Relaxed structures: amorphous Si51Li34Ge15 oxide

A learned potential made each cell by melting and quenching, and DFT then relaxed it at 0 K.

A cell of the glass, with its volume free (Ge6Li14O61Si21), relaxed in r2SCAN+rVV10:
102
Lattice="10.9276 0 0 0 10.9276 0 0 0 10.9276" pbc="T T T"
Si 5.201 1.004 0.04
O 10.888 3.995 0
O 1.197 10.509 0.146
O 2.957 5.735 0.335
Li 5.237 8.013 0.33
Li 10.914 6.969 0.461
Li 8.015 7.054 0.517
Ge 1.582 4.511 0.632
Li 7.707 4.145 1.138
O 9.889 9.399 1.264
O 5.414 1.061 1.636
O 8.675 2.663 1.63
O 2.335 3.336 1.784
O 0.923 5.772 1.757
Li 1.331 0.229 1.949
O 4.29 7.818 1.918
Li 2.912 6.329 2.109
O 7.758 0.004 2.18
O 7.43 5.867 2.255
O 10.326 0.698 2.37
Si 9.257 10.381 2.378
Li 5.534 6.266 2.507
Si 9.699 2.204 2.71
Si 6.289 0.338 2.775
O 0.076 3.177 3.003
Li 10.728 5.174 3.06
Si 1.68 2.975 3.189
O 4.224 5.308 3.229
Ge 4.208 8.896 3.233
O 5.666 9.857 3.285
O 1.955 1.38 3.428
O 2.767 9.945 3.381
Si 8.093 5.855 3.707
O 9.287 7.006 3.847
O 9.257 9.647 3.799
O 6.211 1.349 4.032
O 8.967 4.526 4.07
O 9.117 1.985 4.228
Si 2.482 0.231 4.457
O 2.175 3.816 4.486
Ge 3.802 4.526 4.649
O 4.157 7.965 4.698
Si 9.281 8.357 4.748
O 7.072 6.053 4.948
O 3.849 0.701 5.167
Si 5.175 1.648 5.246
Si 9.076 3.297 5.158
O 4.799 3.217 5.279
O 1.312 10.827 5.504
O 10.623 8.525 5.646
O 7.924 8.359 5.675
O 10.406 3.535 6.037
O 3.574 5.716 6.006
Si 4.23 7.23 6.107
O 7.827 3.259 6.159
Si 7.259 6.952 6.327
Ge 10.835 10.166 6.321
O 9.254 0.059 6.438
O 5.982 1.178 6.592
Li 7.535 10.053 6.623
O 5.715 7.217 6.723
Li 2.091 5.208 7.24
O 3.444 8.141 7.2
Ge 7.102 2.272 7.397
Si 10.703 3.274 7.625
O 8.108 6.468 7.553
O 1.415 3.424 7.685
O 0.04 10.081 8.042
O 10.39 1.814 8.142
O 3.832 2.752 8.21
O 6.283 3.6 8.179
Ge 9.409 0.268 8.361
O 10.04 4.485 8.474
O 8.029 9.758 8.497
O 7.958 1.414 8.596
Li 7.666 4.932 8.552
Si 4.014 8.669 8.63
O 5.409 9.462 8.57
Si 2.322 2.694 8.832
O 2.159 6.224 8.751
Li 1.208 8.019 8.77
O 1.953 1.132 9.017
Li 9.114 7.504 9.002
Si 4.965 3.48 9.115
O 2.722 9.529 9.137
O 4.627 5.022 9.395
Si 6.775 9.617 9.54
Si 3.385 6.041 9.746
O 4.207 7.495 9.745
O 10.847 8.404 10.049
Si 2.382 10.866 9.987
Si 9.66 4.684 10.105
O 9.689 0.091 10.164
O 2.367 3.519 10.179
O 8.23 3.959 10.238
O 6.363 0.075 10.348
O 5.289 2.519 10.393
O 9.431 6.237 10.466
Li 8.548 2.088 10.643
O 6.943 8.404 10.571
Si 10.609 9.801 10.74
O 3.722 0.344 10.799

A cell of the glass, with its volume free (Ge6Li14O61Si21), relaxed in r2SCAN+rVV10:
102
Lattice="10.6916 0 0 0 10.6916 0 0 0 10.6916" pbc="T T T"
O 0.33 1.112 0.213
Si 6.189 1.748 0.183
O 8.024 4.82 0.346
Si 9.36 1.507 0.437
Ge 0.471 7.852 0.369
Li 9.979 4.947 0.581
O 7.686 2.081 0.682
Ge 6.673 5.733 0.806
O 2.303 7.978 0.778
Li 3.045 1.045 1.152
O 9.822 6.93 1.212
O 9.915 2.957 1.346
O 5.156 1.769 1.416
O 0.329 9.369 1.373
O 5.51 4.862 1.784
Li 8.148 3.531 1.925
O 7.201 7.025 1.892
O 9.47 0.785 2.119
Si 2.579 7.675 2.344
Si 8.729 7.31 2.386
Si 9.93 9.957 2.395
O 4.093 7.035 2.505
Li 5.77 8.214 2.528
O 8.701 8.921 2.499
O 1.536 1.283 2.627
O 1.46 6.516 2.608
O 3.871 0.052 2.747
Ge 0.064 2.322 2.796
O 3.157 4.574 2.868
Si 4.526 5.448 2.939
Ge 5.271 1.121 3.098
O 0.639 4.009 3.135
O 6.658 0.006 3.266
Si 1.724 5.11 3.373
O 2.321 8.827 3.451
Ge 2.311 10.673 3.635
O 8.119 4.118 3.667
O 9.044 6.587 3.806
O 10.676 9.97 3.844
O 5.175 2.255 4.34
O 6.188 8.325 4.264
O 10.109 2.175 4.421
Li 6.301 3.789 4.401
O 5.076 5.448 4.421
Si 6.887 9.691 4.566
Si 8.707 5.201 4.652
O 1.789 5.692 4.936
Li 5.157 7.212 5.129
O 8.421 9.482 5.1
O 2.437 0.401 5.252
Li 1.92 7.886 5.267
Si 10.021 9.603 5.309
O 10.063 4.942 5.587
O 7.543 5.364 5.823
Si 9.642 1.742 5.871
Li 3.849 5.349 5.915
O 6.164 10.463 5.852
Li 4.171 0.574 6.017
O 8.014 1.703 5.962
O 0.202 8.489 6.022
O 10.222 0.262 6.183
Si 0.851 5.142 6.173
O 3.66 7.476 6.266
O 1.884 3.966 6.697
Si 6.952 0.83 6.807
Li 1.543 10.614 6.784
O 10.21 2.625 7.109
O 5.196 4.573 7.194
Si 6.792 5.124 7.215
O 5.726 1.729 7.356
O 0.821 6.192 7.447
O 3.341 9.986 7.442
Si 3.668 8.432 7.548
Li 10.579 8.097 7.785
O 7.705 0.057 8.018
O 6.941 6.554 7.968
O 7.183 3.8 8.062
Si 5.468 3.143 8.159
Si 2.446 3.699 8.223
O 3.746 2.76 8.26
O 0.726 0.686 8.403
O 5.032 8.351 8.486
Si 10.682 2.151 8.6
O 2.579 7.769 8.659
Li 3.654 0.629 8.751
O 2.833 5.154 8.844
Si 1.777 6.372 8.796
O 1.185 3.167 9.073
Si 6.287 7.539 9.068
O 9.39 2.325 9.558
O 7.387 8.629 9.56
O 0.306 8.916 9.589
Si 7.549 10.254 9.562
Li 7.946 3.511 9.72
O 5.712 2.878 9.798
O 0.746 6.35 10.047
Ge 1.027 10.535 9.973
O 6.172 0.272 10.141
Li 3.389 8.83 10.187
O 5.744 6.646 10.313
O 2.738 10.596 10.285
O 8.791 10.676 10.471

A cell of the glass, with its volume free (Ge6Li14O61Si21), relaxed in r2SCAN+rVV10:
102
Lattice="10.7689 0 0 0 10.7689 0 0 0 10.7689" pbc="T T T"
O 1.653 4.559 0.003
O 9.235 6.903 0.018
O 7.328 5.149 0.195
O 6.258 2.578 0.409
Ge 9.069 5.108 0.413
O 6.642 8.722 0.353
Li 1.245 2.779 0.48
Si 6.127 4.148 0.685
Si 5.372 7.908 0.919
Li 7.631 1.42 1.123
O 0.681 8.072 1.056
O 8.804 3.148 1.191
Li 2.809 5.209 1.338
Si 2.46 8.463 1.295
O 4.238 8.83 1.543
O 2.683 7.006 1.994
Li 9.628 8.007 2
O 9.747 5.242 2.089
O 6.048 6.982 2.092
O 5.88 4.44 2.24
O 2.1 9.76 2.264
Li 0.869 6.578 2.391
O 8.443 9.345 2.418
O 0.311 3.003 2.524
Si 9.603 3.637 2.499
O 10.555 0.265 2.762
Li 6.857 8.653 2.979
O 7.951 0.98 3.144
O 2.57 4.31 3.162
Si 5.844 5.771 3.179
Si 9.098 10.475 3.277
Si 1.328 10.728 3.257
O 2.197 1.353 3.378
Li 4.04 7.903 3.379
O 10.529 7.654 3.518
Ge 1.614 2.959 3.728
O 4.395 5.877 3.862
O 8.848 3.394 3.973
O 7.114 5.725 4.199
Ge 7.513 2.259 4.272
O 5.649 8.262 4.336
O 5.989 3.107 4.37
O 1.36 5.867 4.544
Si 2.996 5.291 4.585
Si 0.102 6.873 4.822
O 1.236 10.114 4.765
O 9.359 10.112 4.859
O 0.807 3.158 5.289
O 3.502 3.787 5.292
O 9.624 5.87 5.309
Si 8.014 6.05 5.514
Si 4.875 3.012 5.607
Li 9.735 3.896 5.743
Si 10.738 9.664 5.676
Si 6.189 8.34 5.815
O 4.895 1.397 5.879
O 7.576 1.499 5.867
O 3.172 6.315 5.927
O 7.637 7.534 6.012
O 0.202 8.036 6.03
O 6.424 9.91 6.134
Si 6.235 0.675 6.481
Li 9.362 1.02 6.574
O 7.826 4.84 6.64
O 5.459 3.775 6.912
O 5.239 7.617 6.922
Ge 0.997 2.931 7.083
O 10.543 10.429 7.057
Si 3.785 6.983 7.211
O 2.491 2.078 7.337
O 10.075 2.574 7.286
Si 6.72 4.327 7.734
Li 0.953 7.959 7.838
O 2.946 8.224 7.891
O 6.319 0.829 8.044
O 1.188 4.436 7.971
Li 9.184 9.36 8.086
O 3.778 5.842 8.384
O 6.315 5.634 8.62
O 2.721 10.638 8.578
Li 9.177 3.026 8.845
O 7.197 3.148 8.755
O 7.56 8.982 8.77
Li 0.655 10.699 8.82
Si 2.79 1.488 8.861
Si 3.379 9.271 9.109
O 0.788 6.564 9.222
O 10.612 9.021 9.175
O 4.953 9.536 9.296
O 4.267 1.938 9.393
Ge 6.038 1.801 9.523
Si 0.833 4.946 9.475
Si 4.923 5.755 9.488
O 1.486 1.759 9.74
O 9.989 4.467 9.787
Li 7.65 7.352 9.762
Si 6.533 9.665 9.75
Ge 10.758 7.747 10.282
O 6.824 0.395 10.37
O 4.888 7.062 10.4
O 2.595 8.778 10.424
O 4.809 4.557 10.561

A cell of the glass, with its volume free (Ge6Li14O61Si21), relaxed in r2SCAN+rVV10:
102
Lattice="11.0028 0 0 0 11.0028 0 0 0 11.0028" pbc="T T T"
O 8.658 10.725 0.069
Si 4.318 10.034 0.207
O 2.758 10.452 0.354
Si 7.857 3.499 0.549
O 9.386 8.084 0.608
Ge 2.196 2.208 0.679
O 8.762 4.842 0.841
Ge 1.239 9.806 0.983
O 1.219 3.626 1.082
O 4.976 10.291 1.697
O 1.269 8.341 1.809
O 7.193 2.937 1.921
O 0.865 0.091 2.236
O 2.93 1.671 2.168
Li 10.564 7.754 2.201
O 2.709 5.694 2.28
O 10.809 5.736 2.303
Ge 1.269 4.739 2.398
Si 9.212 5.289 2.401
O 4.319 8.023 2.779
Li 7.815 8.189 2.845
O 8.343 6.432 3.016
Si 2.141 0.597 3.116
Si 4.536 9.626 3.116
O 9.188 3.891 3.251
Si 7.847 2.984 3.415
Ge 3.678 6.568 3.443
O 3.03 10.286 3.518
Li 1.582 8.632 3.697
O 4.94 5.477 3.917
O 8.311 1.528 3.97
O 1.124 4.038 3.997
O 10.91 8.127 4.304
O 5.536 9.821 4.308
O 6.778 3.649 4.398
O 1.752 1.435 4.453
O 8.319 8.74 4.597
O 2.62 7.076 4.765
Li -0.001 6.366 4.868
O 10.289 10.583 4.888
Si 1.122 2.799 5.049
Li 8.13 6.63 4.963
Si 5.712 4.664 5.074
Si 9.816 8.992 5.07
Ge 9.493 1.074 5.171
O 10.616 2.384 5.53
Li 6.788 9.173 5.565
Li 5.151 10.911 5.675
O 4.676 3.73 5.917
O 9.548 5.898 5.886
O 6.576 5.624 6.053
O 1.86 3.399 6.357
O 4.042 1.108 6.468
Ge 3.208 7.384 6.458
O 4.964 7.447 6.452
O 8.77 1.023 6.767
O 9.945 8.756 6.761
O 6.479 2.211 6.932
Si 4.827 2.409 6.859
O 7.539 7.708 7.048
O 2.491 8.823 6.984
O 6.516 10.538 7.004
O 2.978 5.776 7.179
Li 2.788 10.868 7.195
Li 7.373 4.064 7.335
Si 7.284 0.857 7.41
Si 1.865 4.634 7.428
Si 9.829 5.362 7.354
Si 6.184 6.805 7.383
O 0.455 5.342 7.508
Li 0.78 9.367 7.457
Li 9.991 2.359 7.69
O 9.15 4.007 7.837
Si 8.929 8.033 7.827
O 1.268 0.031 8.196
O 4.566 2.822 8.435
O 6.406 5.458 8.41
O 9.46 6.612 8.462
Li 5.564 9.806 8.475
O 5.755 7.828 8.774
O 2.162 3.913 8.859
O 7.468 1.052 9.04
O 8.777 9.014 9.101
O 10.073 0.971 9.174
Si 3.601 3.602 9.476
Si 0.563 0.348 9.562
Li 5.425 1.545 9.911
O 4.324 4.97 9.918
Si 5.921 5.154 9.934
O 4.988 10.799 9.99
Si 8.735 0.982 10.08
Si 5.82 7.865 10.401
O 1.138 1.528 10.522
O 6.673 3.819 10.478
O 0.279 10.042 10.524
Li 9.467 6.446 10.568
Si 8.559 9.123 10.738
O 3.628 2.629 10.765
O 8.767 2.342 10.938
O 6.239 6.377 10.926
O 4.409 8.406 10.943
O 6.968 8.835 10.971

A cell of the glass, with its volume free (Ge6Li14O61Si21), relaxed in r2SCAN+rVV10:
102
Lattice="11.0139 0 0 0 11.0139 0 0 0 11.0139" pbc="T T T"
O 6.945 6.567 0.034
O 8.047 1.51 0.144
O 6.977 9.978 0.134
Si 5.327 6.761 0.17
O 5.001 8.365 0.451
O 9.224 6.832 1.021
O 9.324 10.188 0.961
O 4.868 2.1 1.134
Li 2.883 6.085 1.233
Li 7.696 8.41 1.203
Ge 10.979 10.72 1.193
Si 0.716 4.5 1.255
Li 8.271 3.006 1.379
O 4.701 6.049 1.429
O 1.245 9.545 1.421
O 10.941 3.061 1.469
O 2.277 4.369 1.787
O 6.719 3.938 2.002
Si 5.67 2.824 2.375
O 0.009 5.442 2.389
Li 6.25 5.657 2.391
Si 10.001 6.659 2.462
O 2.351 7.346 2.473
O 0.031 0.524 2.74
Li 4.529 7.675 2.651
O 6.697 7.73 2.684
Si 1.326 8.517 2.692
O 10.783 8.015 2.882
Ge 10.85 2.284 3.08
O 9.02 2.17 3.166
Ge 2.782 3.512 3.244
O 6.464 1.749 3.332
O 1.769 2.112 3.311
Li 1.945 0.299 3.36
O 4.477 3.381 3.36
O 8.911 6.338 3.65
O 1.779 9.466 3.983
Ge 7.651 7.568 4.085
Si 7.789 2.068 4.227
Li 2.599 6.448 4.168
O 10.829 3.486 4.429
O 4.123 7.44 4.488
O 8.548 9.012 4.542
O 2.355 4.482 4.651
Li 9.119 4.752 4.835
O 7.85 3.425 5.28
O 0.433 5.896 5.319
Si 0.888 4.29 5.396
O 6.776 6.799 5.404
O 10.826 10.253 5.425
O 7.788 1.119 5.53
Si 1.405 9.855 5.548
O 2.192 0.277 5.824
Ge 5.184 7.523 5.79
Si 9.553 9.314 5.766
O 10.18 7.963 6.388
O 5.696 9.095 6.392
Si 7.642 2.473 6.699
O 9.314 5.603 6.69
Si 10.722 6.468 6.67
O 1.765 8.817 6.675
O 0.786 3.767 6.872
O 6.029 2.368 6.988
O 8.808 9.925 7.028
O 4.284 6.779 7.174
Li 2.398 7.186 7.238
Si 2.826 0.676 7.282
O 3.442 2.176 7.327
O 4.055 10.72 7.642
O 8.732 1.576 7.695
Li 10.708 2.468 7.661
Si 5.465 9.966 7.717
O 0.687 6.53 7.923
Si 8.278 0.038 8.006
Si 4.821 2.76 7.956
O 7.88 3.727 7.981
Ge 8.178 5.437 8.009
O 6.618 6.211 8.021
Li 0.469 8.477 8.036
O 6.662 11.012 8
O 4.639 4.356 8.073
Si 5.066 5.884 8.295
O 1.675 0.557 8.427
Li 0.918 4.65 8.853
O 5.454 9.07 9.077
O 0.415 2.676 9.365
O 8.95 6.272 9.357
O 5.108 2.205 9.483
O 8.852 10.638 9.455
Si 1.313 1.443 9.784
O 4.615 6.314 9.786
Li 7.656 2.907 9.925
O 2.724 1.81 10.553
Li 10.267 3.482 10.559
Si 5.479 9.642 10.597
O 0.447 0.455 10.738
Si 4.31 1.532 10.748
O 0.631 5.013 10.797
O 4.533 10.932 10.757
Si 8.452 5.899 10.884
Si 8.289 10.981 10.947
O 8.577 4.318 10.986

A cell of the glass, with its volume free (Ge7Li14O61Si20), relaxed in r2SCAN+rVV10:
102
Lattice="10.8132 0 0 0 10.8132 0 0 0 10.8132" pbc="T T T"
O 0.668 1.724 0.078
Li 7.742 7.65 0.087
Si 10.315 0.589 0.374
O 8.006 9.488 0.385
Si 0.635 3.321 0.579
O 2.155 3.986 0.598
Si 5.455 1.827 0.677
Ge 3.044 5.483 0.666
Li 3.34 8.673 0.655
O 2.178 10.196 0.798
O 3.982 1.315 1.087
O 0.078 8.338 1.218
O 2.292 6.946 1.343
O 4.562 5.207 1.527
Si 3.147 0.126 1.79
O 7.189 6.055 1.806
O 10.145 0.124 1.856
Li 8.912 9.515 1.994
O 6.202 2.29 2.052
O 10.077 6.049 2.125
O 0.242 3.226 2.188
Ge 0.756 7.004 2.326
Li 0.729 9.885 2.305
Si 5.685 5.999 2.403
O 4.167 9.771 2.354
O 5.106 7.475 2.687
Ge 8.625 6.341 3.035
O 2.344 0.694 3.105
O 8.061 8.107 3.094
O 1.576 5.606 3.331
Ge 1.092 3.946 3.515
O 0.742 8.349 3.535
Si 4.436 8.677 3.522
Si 6.162 1.766 3.584
O 2.746 3.24 3.719
O 7.184 0.518 3.762
O 8.3 4.784 3.851
O 5.694 5.252 3.896
O 4.658 1.406 4.03
Si 3.079 1.707 4.157
Li 3.477 5.154 4.158
O 3.128 8.108 4.275
O 9.404 1.706 4.586
O 6.649 2.897 4.626
Si 6.943 4.471 4.635
Si 8.569 8.393 4.648
O 9.257 9.876 4.596
O 5.304 9.291 4.712
Si 8.43 0.443 4.805
O 9.364 6.989 4.759
Si 1.651 8.38 4.881
O 0.433 3.675 5.118
O 1.524 9.805 5.629
O 2.581 1.412 5.662
O 1.186 7.133 5.79
O 7.439 8.503 5.764
Ge 10.303 2.436 5.884
O 3.227 5.352 5.916
Si 5.883 8.696 6.123
O 7.029 4.925 6.206
O 7.879 0.529 6.339
Li 10.241 6.882 6.416
Si 1.728 0.324 6.566
Li 4.926 5.634 6.733
O 0.245 1.079 6.752
Si 2.131 6.156 6.751
O 5.284 7.442 6.815
O 9.281 3.184 7.08
Li 2.889 3.912 7.245
O 5.729 9.996 7.172
Ge 8.219 4.525 7.443
O 9.554 8.398 7.476
Si 6.821 0.334 7.55
O 1.287 5.149 7.646
O 2.805 7.353 7.648
O 4.637 4.116 7.866
O 9.235 5.872 7.877
Li 9.631 10.202 7.879
O 2.385 0.026 7.972
O 5.992 1.637 7.965
Li 3.994 9.908 8.247
Si 8.838 7.424 8.514
Ge 5.74 3.214 8.736
Li 5.605 7.685 8.688
O 7.765 10.622 8.766
O 7.41 3.897 8.873
Li 0.05 5.133 8.978
O 7.345 7.403 9.026
Si 2.899 7.518 9.229
O 4.053 8.555 9.637
O 1.456 8.069 9.741
Li 1.803 0.063 9.796
O 3.291 6.041 9.856
O 9.74 7.491 9.911
O 10.665 10.139 10.084
Li 8.783 3.196 10.209
O 5.359 3.046 10.447
Si 0.076 8.513 10.437
Si 7.705 10.806 10.41
O 10.414 4.071 10.458
O 8.864 1.194 10.609
O 6.257 0.628 10.773
